Relaxed structures: P-3m1 PtS2(0001) on F-43m CdTe(111)B

7 cells of PtS2(0001) on 4 of CdTe(111)B, with [1-540] along [10-1]; the film is strained by −1.9% and −1.9% in the plane and +2.9% along its normal. The learned potential PET-MAD placed the film on the substrate, for up to three pairs of terminations. DFT then relaxed up to 6 Å on each side of the interface, with the rest of the substrate held and the rest of the film rigid, and the same atoms of each slab alone.

The interface (24 Cd, 35 Pt, 70 S and 24 Te atoms), relaxed in r2SCAN+rVV10:
153
Lattice="9.2304 0 0 4.6152 7.9938 0 0 0 60.48" pbc="T T F"
Te 6.928 1.641 7.327
Cd 11.536 4.221 7.304
Te 4.873 5.19 7.322
Te 8.969 5.186 7.317
Cd 9.428 7.893 7.303
Cd 13.668 7.9 7.303
Te 2.317 1.34 7.352
Cd 4.63 5.322 10.147
Cd 9.219 5.322 10.144
Cd 2.31 1.333 10.196
Cd 6.924 1.347 10.15
Te 4.615 2.665 11.119
Te 9.23 2.665 11.119
Te 6.923 6.662 11.119
Te 11.538 6.662 11.119
Cd 4.615 2.665 13.945
Cd 9.23 2.665 13.945
Cd 6.923 6.662 13.945
Cd 11.538 6.662 13.945
Te 0 0 14.887
Te 4.615 0 14.887
Te 2.308 3.997 14.887
Te 6.923 3.997 14.887
Cd 0 0 17.713
Cd 4.615 0 17.713
Cd 2.308 3.997 17.713
Cd 6.923 3.997 17.713
Te 2.308 1.332 18.655
Te 6.923 1.332 18.655
Te 4.615 5.329 18.655
Te 9.23 5.329 18.655
Cd 2.308 1.332 21.481
Cd 6.923 1.332 21.481
Cd 4.615 5.329 21.481
Cd 9.23 5.329 21.481
Te 4.605 2.665 22.255
Te 9.23 2.66 22.416
Te 11.543 6.659 22.428
Te 6.906 6.668 22.542
Cd 4.327 2.796 24.988
Cd 9.276 2.695 25.25
Cd 11.59 6.576 25.265
Cd 6.603 6.902 25.404
Te 4.584 0.049 26.023
Te 6.806 4.037 25.974
Te 11.489 3.998 26.387
Te 8.998 0.154 26.509
Cd 6.016 1.894 27.525
S 7.05 0.802 29.722
S 1.14 1.909 29.676
S 4.463 3.028 29.697
S 7.746 4.206 29.716
S 11.009 5.336 29.689
S 5.11 6.453 29.672
S 8.395 7.61 29.728
Pt 12.35 6.842 30.942
Pt 1.789 0.002 30.962
Pt 5.091 1.144 31.017
Pt 8.399 2.299 30.974
Pt 2.45 3.426 30.953
Pt 5.763 4.573 30.978
Pt 9.056 5.716 31.006
S 9.046 0.38 32.218
S 3.092 1.529 32.235
S 9.728 3.795 32.227
S 3.773 4.969 32.206
S 7.053 6.1 32.243
S 10.392 7.231 32.25
S 6.427 2.671 32.264
S 7.067 0.764 35.018
S 1.134 1.906 35.018
S 4.43 3.048 35.018
S 7.727 4.19 35.018
S 11.023 5.332 35.018
S 5.09 6.474 35.018
S 8.386 7.616 35.018
Pt 1.792 0.004 36.284
Pt 5.089 1.146 36.284
Pt 8.385 2.288 36.284
Pt 2.451 3.43 36.284
Pt 5.748 4.572 36.284
Pt 9.045 5.714 36.284
Pt 12.341 6.856 36.284
S 9.044 0.385 37.55
S 3.11 1.527 37.55
S 6.407 2.669 37.55
S 9.703 3.811 37.55
S 3.77 4.953 37.55
S 7.066 6.095 37.55
S 10.363 7.237 37.55
S 7.067 0.764 40.258
S 1.134 1.906 40.258
S 4.43 3.048 40.258
S 7.727 4.19 40.258
S 11.023 5.332 40.258
S 5.09 6.474 40.258
S 8.386 7.616 40.258
Pt 1.792 0.004 41.525
Pt 5.089 1.146 41.525
Pt 8.385 2.288 41.525
Pt 2.451 3.43 41.525
Pt 5.748 4.572 41.525
Pt 9.045 5.714 41.525
Pt 12.341 6.856 41.525
S 9.044 0.385 42.79
S 3.11 1.527 42.79
S 6.407 2.669 42.79
S 9.703 3.811 42.79
S 3.77 4.953 42.79
S 7.066 6.095 42.79
S 10.363 7.237 42.79
S 7.067 0.764 45.498
S 1.134 1.906 45.498
S 4.43 3.048 45.498
S 7.727 4.19 45.498
S 11.023 5.332 45.498
S 5.09 6.474 45.498
S 8.386 7.616 45.498
Pt 1.792 0.004 46.765
Pt 5.089 1.146 46.765
Pt 8.385 2.288 46.765
Pt 2.451 3.43 46.765
Pt 5.748 4.572 46.765
Pt 9.045 5.714 46.765
Pt 12.341 6.856 46.765
S 9.044 0.385 48.031
S 3.11 1.527 48.031
S 6.407 2.669 48.031
S 9.703 3.811 48.031
S 3.77 4.953 48.031
S 7.066 6.095 48.031
S 10.363 7.237 48.031
S 7.061 0.755 50.714
S 1.128 1.897 50.714
S 4.424 3.039 50.714
S 7.721 4.181 50.714
S 11.017 5.323 50.714
S 5.084 6.465 50.714
S 8.38 7.607 50.714
Pt 5.083 1.134 51.968
Pt 8.38 2.276 51.968
Pt 2.446 3.418 51.968
Pt 5.743 4.56 51.968
Pt 9.039 5.702 51.968
Pt 12.336 6.844 51.968
Pt 6.402 7.986 51.968
S 9.039 0.374 53.244
S 3.105 1.516 53.244
S 6.402 2.658 53.244
S 9.698 3.8 53.244
S 3.764 4.942 53.244
S 7.061 6.084 53.244
S 10.358 7.226 53.244

The strained slab of P-3m1 PtS2(0001) alone (35 Pt and 70 S atoms), relaxed in r2SCAN+rVV10:
105
Lattice="9.2304 0 0 4.6152 7.9938 0 0 0 38.4" pbc="T T F"
S 7.063 0.771 7.482
S 1.129 1.913 7.482
S 4.426 3.055 7.482
S 7.722 4.197 7.482
S 11.019 5.339 7.482
S 5.085 6.481 7.482
S 8.382 7.623 7.482
Pt 1.789 0.008 8.757
Pt 5.085 1.15 8.757
Pt 8.382 2.292 8.757
Pt 2.448 3.434 8.757
Pt 5.745 4.576 8.757
Pt 9.041 5.718 8.757
Pt 12.338 6.86 8.757
S 9.041 0.389 10.011
S 3.107 1.531 10.011
S 6.403 2.673 10.011
S 9.7 3.815 10.011
S 3.766 4.957 10.011
S 7.063 6.099 10.011
S 10.359 7.241 10.011
S 7.059 0.776 12.692
S 1.125 1.918 12.692
S 4.421 3.059 12.692
S 7.718 4.202 12.692
S 11.015 5.343 12.692
S 5.081 6.486 12.692
S 8.377 7.627 12.692
Pt 1.783 0.016 13.958
Pt 5.08 1.158 13.958
Pt 8.376 2.3 13.958
Pt 2.442 3.442 13.958
Pt 5.739 4.584 13.958
Pt 9.036 5.726 13.958
Pt 12.332 6.868 13.958
S 9.035 0.397 15.224
S 3.101 1.539 15.224
S 6.398 2.681 15.224
S 9.695 3.823 15.224
S 3.761 4.965 15.224
S 7.057 6.107 15.224
S 10.354 7.249 15.224
S 7.059 0.776 17.932
S 1.125 1.918 17.932
S 4.421 3.059 17.932
S 7.718 4.202 17.932
S 11.015 5.343 17.932
S 5.081 6.486 17.932
S 8.377 7.627 17.932
Pt 1.783 0.016 19.198
Pt 5.08 1.158 19.198
Pt 8.376 2.3 19.198
Pt 2.442 3.442 19.198
Pt 5.739 4.584 19.198
Pt 9.036 5.726 19.198
Pt 12.332 6.868 19.198
S 9.035 0.397 20.464
S 3.101 1.539 20.464
S 6.398 2.681 20.464
S 9.695 3.823 20.464
S 3.761 4.965 20.464
S 7.057 6.107 20.464
S 10.354 7.249 20.464
S 7.059 0.776 23.172
S 1.125 1.918 23.172
S 4.421 3.059 23.172
S 7.718 4.202 23.172
S 11.015 5.343 23.172
S 5.081 6.486 23.172
S 8.377 7.627 23.172
Pt 1.783 0.016 24.439
Pt 5.08 1.158 24.439
Pt 8.376 2.3 24.439
Pt 2.442 3.442 24.439
Pt 5.739 4.584 24.439
Pt 9.036 5.726 24.439
Pt 12.332 6.868 24.439
S 9.035 0.397 25.704
S 3.101 1.539 25.704
S 6.398 2.681 25.704
S 9.695 3.823 25.704
S 3.761 4.965 25.704
S 7.057 6.107 25.704
S 10.354 7.249 25.704
S 7.053 0.767 28.388
S 1.119 1.909 28.388
S 4.415 3.051 28.388
S 7.712 4.193 28.388
S 11.008 5.335 28.388
S 5.075 6.477 28.388
S 8.371 7.619 28.388
Pt 1.778 0.004 29.642
Pt 5.074 1.146 29.642
Pt 8.371 2.288 29.642
Pt 2.437 3.43 29.642
Pt 5.734 4.572 29.642
Pt 9.03 5.714 29.642
Pt 12.327 6.856 29.642
S 9.03 0.386 30.918
S 3.096 1.528 30.918
S 6.393 2.67 30.918
S 9.689 3.812 30.918
S 3.756 4.954 30.918
S 7.052 6.096 30.918
S 10.349 7.238 30.918

The interface (24 Cd, 35 Pt, 70 S and 24 Te atoms), relaxed in r2SCAN+rVV10:
153
Lattice="9.2304 0 0 4.6152 7.9938 0 0 0 64" pbc="T T F"
Te 2.314 3.997 7.725
Cd 2.31 1.56 9.412
Cd 4.422 5.212 9.419
Cd 9.438 5.22 9.421
Te 6.926 6.665 10.076
Cd 6.931 1.343 10.529
Te 4.593 2.676 10.739
Te 9.264 2.684 10.737
Te 11.545 6.642 10.736
Cd 4.615 2.665 13.508
Cd 9.23 2.665 13.508
Cd 6.923 6.662 13.508
Cd 11.538 6.662 13.508
Te 0 0 14.45
Te 4.615 0 14.45
Te 2.308 3.997 14.45
Te 6.923 3.997 14.45
Cd 0 0 17.277
Cd 4.615 0 17.277
Cd 2.308 3.997 17.277
Cd 6.923 3.997 17.277
Te 2.308 1.332 18.219
Te 6.923 1.332 18.219
Te 4.615 5.329 18.219
Te 9.23 5.329 18.219
Cd 2.308 1.332 21.045
Cd 6.923 1.332 21.045
Cd 4.615 5.329 21.045
Cd 9.23 5.329 21.045
Te 4.615 2.665 21.987
Te 9.23 2.665 21.987
Te 6.923 6.662 21.987
Te 11.538 6.662 21.987
Cd 4.607 2.669 24.807
Cd 9.222 2.67 24.806
Cd 6.955 6.639 24.805
Cd 11.53 6.657 24.803
Te 6.915 3.984 25.677
Te 4.642 7.988 25.712
Te 4.605 0.012 25.781
Te 11.524 3.979 25.772
Cd 13.354 7.663 28.445
Cd 6.899 3.956 28.476
Cd 11.503 4.589 28.534
Cd 9.739 7.694 28.545
Te 6.98 1.388 29.68
Te 4.685 5.263 29.673
Te 9.1 5.274 29.691
S 8.423 0.022 32.847
S 2.484 1.179 32.841
S 6.444 5.748 32.848
S 5.76 2.327 32.863
S 9.077 3.447 32.852
S 3.121 4.593 32.859
S 9.747 6.905 32.852
Pt 6.441 0.42 34.125
Pt 9.733 1.552 34.123
Pt 3.793 2.7 34.136
Pt 7.096 3.842 34.122
Pt 10.386 4.983 34.123
Pt 4.46 6.119 34.117
Pt 7.76 7.269 34.119
S 4.464 0.796 35.384
S 7.764 1.945 35.383
S 1.806 3.081 35.385
S 5.12 4.218 35.383
S 8.406 5.37 35.38
S 11.712 6.505 35.373
S 5.78 7.636 35.376
S 8.409 0.031 38.128
S 2.475 1.173 38.128
S 5.772 2.315 38.128
S 9.069 3.457 38.128
S 3.135 4.599 38.128
S 6.431 5.741 38.128
S 9.728 6.883 38.128
Pt 6.431 0.414 39.395
Pt 9.727 1.555 39.395
Pt 3.793 2.697 39.395
Pt 7.09 3.839 39.395
Pt 10.386 4.981 39.395
Pt 4.453 6.123 39.395
Pt 7.749 7.265 39.395
S 4.452 0.794 40.661
S 7.749 1.937 40.661
S 1.815 3.078 40.661
S 5.111 4.22 40.661
S 8.408 5.362 40.661
S 11.705 6.504 40.661
S 5.771 7.646 40.661
S 8.409 0.031 43.369
S 2.475 1.173 43.369
S 5.772 2.315 43.369
S 9.069 3.457 43.369
S 3.135 4.599 43.369
S 6.431 5.741 43.369
S 9.728 6.883 43.369
Pt 6.431 0.414 44.635
Pt 9.727 1.555 44.635
Pt 3.793 2.697 44.635
Pt 7.09 3.839 44.635
Pt 10.386 4.981 44.635
Pt 4.453 6.123 44.635
Pt 7.749 7.265 44.635
S 4.452 0.794 45.901
S 7.749 1.937 45.901
S 1.815 3.078 45.901
S 5.111 4.22 45.901
S 8.408 5.362 45.901
S 11.705 6.504 45.901
S 5.771 7.646 45.901
S 8.409 0.031 48.609
S 2.475 1.173 48.609
S 5.772 2.315 48.609
S 9.069 3.457 48.609
S 3.135 4.599 48.609
S 6.431 5.741 48.609
S 9.728 6.883 48.609
Pt 6.431 0.414 49.875
Pt 9.727 1.555 49.875
Pt 3.793 2.697 49.875
Pt 7.09 3.839 49.875
Pt 10.386 4.981 49.875
Pt 4.453 6.123 49.875
Pt 7.749 7.265 49.875
S 4.452 0.794 51.141
S 7.749 1.937 51.141
S 1.815 3.078 51.141
S 5.111 4.22 51.141
S 8.408 5.362 51.141
S 11.705 6.504 51.141
S 5.771 7.646 51.141
S 8.403 0.023 53.825
S 2.47 1.165 53.825
S 5.766 2.307 53.825
S 9.063 3.449 53.825
S 3.129 4.591 53.825
S 6.425 5.733 53.825
S 9.722 6.875 53.825
Pt 6.425 0.402 55.078
Pt 9.722 1.544 55.078
Pt 3.788 2.686 55.078
Pt 7.085 3.828 55.078
Pt 10.381 4.97 55.078
Pt 4.447 6.112 55.078
Pt 7.744 7.254 55.078
S 4.447 0.784 56.355
S 7.744 1.926 56.355
S 1.81 3.068 56.355
S 5.106 4.21 56.355
S 8.403 5.351 56.355
S 11.7 6.494 56.355
S 5.766 7.636 56.355
